Relaxed crystal structures

Sr2Eu2Sb2O (I4/mmm), relaxed in r2SCAN+rVV10:
{"group": "I4/mmm", "cell": {"a": 4.883, "c": 17.086}, "sites": [["Sr", "4e", 0, 0, 0.1679], ["Eu", "4c", 0, 0.5, 0], ["Sb", "4e", 0, 0, 0.3645], ["O", "2a", 0, 0, 0]]}

Eu2HfO4 (I4/mmm), relaxed in r2SCAN+rVV10:
{"group": "I4/mmm", "cell": {"a": 4.072, "c": 12.518}, "sites": [["Eu", "4e", 0, 0, 0.353], ["Hf", "2a", 0, 0, 0], ["O", "4c", 0, 0.5, 0], ["O", "4e", 0, 0, 0.1667]]}

Eu2GeO4 (I4/mmm), relaxed in r2SCAN+rVV10:
{"group": "I4/mmm", "cell": {"a": 3.81, "c": 12.266}, "sites": [["Eu", "4e", 0, 0, 0.3533], ["Ge", "2a", 0, 0, 0], ["O", "4c", 0, 0.5, 0], ["O", "4e", 0, 0, 0.1548]]}

Eu2MgH2O2 (I4/mmm), relaxed in r2SCAN+rVV10:
{"group": "I4/mmm", "cell": {"a": 3.937, "c": 12.403}, "sites": [["Eu", "4e", 0, 0, 0.3717], ["Mg", "2a", 0, 0, 0], ["O", "4c", 0, 0.5, 0], ["H", "4e", 0, 0, 0.1752]]}

K2Eu2OTe2 (I4/mmm), relaxed in r2SCAN+rVV10:
{"group": "I4/mmm", "cell": {"a": 4.938, "c": 17.586}, "sites": [["K", "4e", 0, 0, 0.172], ["Eu", "4c", 0, 0.5, 0], ["Te", "4e", 0, 0, 0.3731], ["O", "2a", 0, 0, 0]]}

Rb2Eu2OTe2 (I4/mmm), relaxed in r2SCAN+rVV10:
{"group": "I4/mmm", "cell": {"a": 4.986, "c": 18.25}, "sites": [["Rb", "4e", 0, 0, 0.1741], ["Eu", "4c", 0, 0.5, 0], ["Te", "4e", 0, 0, 0.3786], ["O", "2a", 0, 0, 0]]}

Cs2Eu2OTe2 (I4/mmm), relaxed in r2SCAN+rVV10:
{"group": "I4/mmm", "cell": {"a": 5.026, "c": 19.131}, "sites": [["Cs", "4e", 0, 0, 0.1782], ["Eu", "4c", 0, 0.5, 0], ["Te", "4e", 0, 0, 0.3856], ["O", "2a", 0, 0, 0]]}

Rb2Eu2Po2O (I4/mmm), relaxed in r2SCAN+rVV10:
{"group": "I4/mmm", "cell": {"a": 5.037, "c": 18.653}, "sites": [["Rb", "4e", 0, 0, 0.1728], ["Eu", "4c", 0, 0.5, 0], ["Po", "4e", 0, 0, 0.377], ["O", "2a", 0, 0, 0]]}

Rb2Eu2OTe2 (I4/mmm), relaxed in HSE06:
{"group": "I4/mmm", "cell": {"a": 5.068, "c": 18.507}, "sites": [["Rb", "4e", 0, 0, 0.1728], ["Eu", "4c", 0, 0.5, 0], ["Te", "4e", 0, 0, 0.3788], ["O", "2a", 0, 0, 0]]}
